Relaxed structures: Fm-3m Pt(111) on P6/mmm CoSn(20-21)

14 cells of Pt(111) on 2 of CoSn(20-21), with [2-1-1] along [11-2-6]; the film is strained by +4.7% and +1.1% in the plane and −3.4% along its normal. The learned potential PET-MAD placed the film on the substrate, for up to three pairs of terminations. DFT then relaxed up to 6 Å on each side of the interface, with the rest of the substrate held and the rest of the film rigid, and the same atoms of each slab alone.

The interface (Co36Pt84Sn36), relaxed in r2SCAN+rVV10:
156
Lattice="-2.6155 9.4985 0 -10.4619 0 0 0 0 38.4" pbc="T T F"
Sn -10.473 6.163 7.462
Sn -5.242 6.163 7.462
Co -10.464 8.693 7.93
Co -5.233 8.693 7.93
Sn -7.852 8.83 7.916
Sn -2.621 8.83 7.916
Sn -7.849 1.806 7.964
Sn -2.618 1.806 7.964
Co -9.059 4.119 8.113
Co -6.647 4.117 8.113
Co -3.828 4.119 8.113
Co -1.416 4.117 8.113
Sn -10.465 2.543 9.476
Sn -5.234 2.543 9.476
Co -9.124 0.406 9.874
Co -6.576 0.405 9.874
Co -3.893 0.406 9.874
Co -1.345 0.405 9.874
Co -10.464 5.135 9.907
Co -5.233 5.135 9.907
Sn -7.85 5.215 9.981
Sn -2.619 5.215 9.981
Sn -10.463 7.67 10.192
Sn -5.232 7.67 10.192
Sn -7.848 8.449 11.53
Sn -2.617 8.449 11.53
Co -10.464 1.5 11.85
Co -5.233 1.5 11.85
Sn -7.849 1.511 11.854
Sn -2.618 1.511 11.854
Co -11.76 6.257 11.902
Co -9.167 6.258 11.903
Co -6.529 6.257 11.902
Co -3.936 6.258 11.903
Sn -10.462 4.039 12.192
Sn -5.231 4.039 12.192
Sn -7.851 4.785 13.538
Sn -2.608 4.795 13.535
Co -3.907 2.58 13.842
Co -9.146 2.584 13.875
Co -6.549 2.585 13.855
Co -1.306 2.589 13.874
Sn -10.47 7.31 13.867
Co -7.86 7.337 13.87
Sn -5.234 7.322 13.867
Co -2.621 7.34 13.9
Sn -10.463 0.395 14.191
Sn -5.25 0.402 14.176
Sn -7.861 1.097 15.517
Sn -2.622 1.106 15.508
Sn -5.194 3.684 15.789
Co -2.614 3.7 15.82
Co -9.19 8.386 15.822
Co -6.541 8.425 15.789
Sn -10.418 3.626 15.883
Co -7.813 3.688 15.854
Co -11.736 8.385 15.851
Co -3.941 8.416 15.851
Sn -7.88 6.239 16.207
Sn -2.616 6.215 16.257
Sn -5.285 7.082 17.565
Co -6.443 4.848 17.733
Sn -10.476 6.963 17.653
Co -11.64 4.707 17.82
Co -4.019 4.774 17.835
Sn -2.586 9.219 17.845
Sn -7.87 9.298 17.828
Co -7.766 0.049 17.871
Co -2.722 0.099 17.871
Co -9.056 4.73 17.924
Sn -2.553 2.626 18.046
Sn -7.447 2.56 18.06
Pt -5.459 3.744 19.835
Pt -12.387 7.297 19.839
Pt -7.587 5.734 19.864
Pt -9.546 7.903 19.936
Pt -6.628 8.281 19.895
Pt -9.112 0.539 19.99
Pt -6.362 1.082 19.95
Pt -3.654 1.501 20.037
Pt -0.771 2.478 19.989
Pt -2.68 4.546 20.008
Pt -10.467 5.259 19.959
Pt -4.623 6.363 19.951
Pt -4.024 9.223 20.041
Pt -8.638 3.267 20.158
Pt -0.246 0.884 22.24
Pt -7.932 1.577 22.232
Pt -5.148 2.174 22.18
Pt -2.37 2.843 22.22
Pt -7.125 4.232 22.196
Pt -4.327 4.856 22.215
Pt -12.012 5.663 22.219
Pt -9.165 6.299 22.17
Pt -6.367 6.868 22.167
Pt -3.554 7.6 22.195
Pt -11.22 8.361 22.184
Pt -8.385 8.966 22.177
Pt -3.016 0.083 22.261
Pt -10.11 3.644 22.303
Pt -4.644 0.61 24.395
Pt -1.854 1.292 24.419
Pt -9.512 2.006 24.411
Pt -6.698 2.663 24.401
Pt -3.922 3.304 24.405
Pt -1.159 4.032 24.434
Pt -8.75 4.717 24.391
Pt -5.935 5.351 24.392
Pt -3.153 6.043 24.407
Pt -10.79 6.749 24.38
Pt -7.974 7.396 24.389
Pt -5.188 8.038 24.4
Pt -12.849 8.765 24.384
Pt -10.037 9.455 24.381
Pt -9.044 0.397 26.561
Pt -6.242 1.075 26.561
Pt -3.44 1.754 26.561
Pt -11.099 2.432 26.561
Pt -8.297 3.11 26.561
Pt -5.495 3.789 26.561
Pt -2.692 4.467 26.561
Pt -10.352 5.146 26.561
Pt -7.55 5.824 26.561
Pt -4.747 6.503 26.561
Pt -12.407 7.181 26.561
Pt -9.605 7.86 26.561
Pt -6.802 8.538 26.561
Pt -4 9.217 26.561
Pt -2.982 0.169 28.728
Pt -10.642 0.848 28.728
Pt -7.84 1.526 28.728
Pt -5.037 2.204 28.728
Pt -2.235 2.883 28.728
Pt -9.895 3.561 28.728
Pt -7.093 4.24 28.728
Pt -4.29 4.918 28.728
Pt -11.95 5.597 28.728
Pt -9.148 6.275 28.728
Pt -6.345 6.954 28.728
Pt -3.543 7.632 28.728
Pt -11.203 8.311 28.728
Pt -8.4 8.989 28.728
Pt -4.579 0.621 30.934
Pt -1.776 1.299 30.934
Pt -9.436 1.978 30.934
Pt -6.634 2.656 30.934
Pt -3.831 3.335 30.934
Pt -11.491 4.013 30.934
Pt -8.689 4.692 30.934
Pt -5.886 5.37 30.934
Pt -3.084 6.048 30.934
Pt -10.744 6.727 30.934
Pt -7.941 7.405 30.934
Pt -5.139 8.084 30.934
Pt -12.799 8.762 30.934
Pt -9.996 9.441 30.934

The strained slab of Fm-3m Pt(111) alone (Pt84), relaxed in r2SCAN+rVV10:
84
Lattice="-2.6155 9.4985 0 -10.4619 0 0 0 0 24" pbc="T T F"
Pt -9.116 0.414 6.575
Pt -6.317 1.093 6.575
Pt -3.513 1.77 6.575
Pt -0.711 2.449 6.575
Pt -8.372 3.128 6.575
Pt -5.569 3.806 6.575
Pt -2.766 4.484 6.575
Pt -10.425 5.162 6.575
Pt -7.626 5.842 6.575
Pt -4.822 6.52 6.575
Pt -2.016 7.198 6.575
Pt -9.679 7.877 6.574
Pt -6.876 8.555 6.575
Pt -4.072 9.234 6.575
Pt -3.043 0.187 8.779
Pt -0.24 0.866 8.779
Pt -7.9 1.546 8.78
Pt -5.098 2.224 8.779
Pt -2.296 2.901 8.779
Pt -9.956 3.58 8.78
Pt -7.154 4.259 8.779
Pt -4.351 4.937 8.779
Pt -1.549 5.616 8.779
Pt -9.21 6.295 8.78
Pt -6.407 6.973 8.779
Pt -3.604 7.651 8.779
Pt -11.263 8.331 8.78
Pt -8.461 9.008 8.779
Pt -4.64 0.635 10.933
Pt -1.839 1.313 10.933
Pt -9.498 1.992 10.933
Pt -6.695 2.671 10.933
Pt -3.893 3.349 10.933
Pt -11.554 4.028 10.933
Pt -8.751 4.706 10.933
Pt -5.948 5.385 10.933
Pt -3.147 6.063 10.934
Pt -10.807 6.742 10.934
Pt -8.004 7.42 10.933
Pt -5.202 8.098 10.933
Pt -12.861 8.777 10.934
Pt -10.058 9.456 10.933
Pt -9.043 0.406 13.086
Pt -6.241 1.084 13.086
Pt -3.438 1.763 13.086
Pt -11.098 2.441 13.086
Pt -8.296 3.12 13.086
Pt -5.493 3.798 13.086
Pt -2.691 4.477 13.086
Pt -10.351 5.155 13.086
Pt -7.548 5.834 13.086
Pt -4.746 6.512 13.086
Pt -12.406 7.191 13.086
Pt -9.603 7.869 13.086
Pt -6.801 8.547 13.086
Pt -3.999 9.226 13.086
Pt -2.981 0.178 15.253
Pt -10.641 0.857 15.253
Pt -7.839 1.535 15.253
Pt -5.036 2.214 15.253
Pt -2.234 2.892 15.253
Pt -9.894 3.571 15.253
Pt -7.091 4.249 15.253
Pt -4.289 4.928 15.253
Pt -11.949 5.606 15.253
Pt -9.146 6.285 15.253
Pt -6.344 6.963 15.253
Pt -3.542 7.642 15.253
Pt -11.201 8.32 15.253
Pt -8.399 8.998 15.253
Pt -4.577 0.63 17.459
Pt -1.775 1.309 17.459
Pt -9.435 1.987 17.459
Pt -6.632 2.666 17.459
Pt -3.83 3.344 17.459
Pt -11.49 4.022 17.459
Pt -8.688 4.701 17.459
Pt -5.885 5.379 17.459
Pt -3.083 6.058 17.459
Pt -10.742 6.736 17.459
Pt -7.94 7.415 17.459
Pt -5.138 8.093 17.459
Pt -12.797 8.772 17.459
Pt -9.995 9.45 17.459
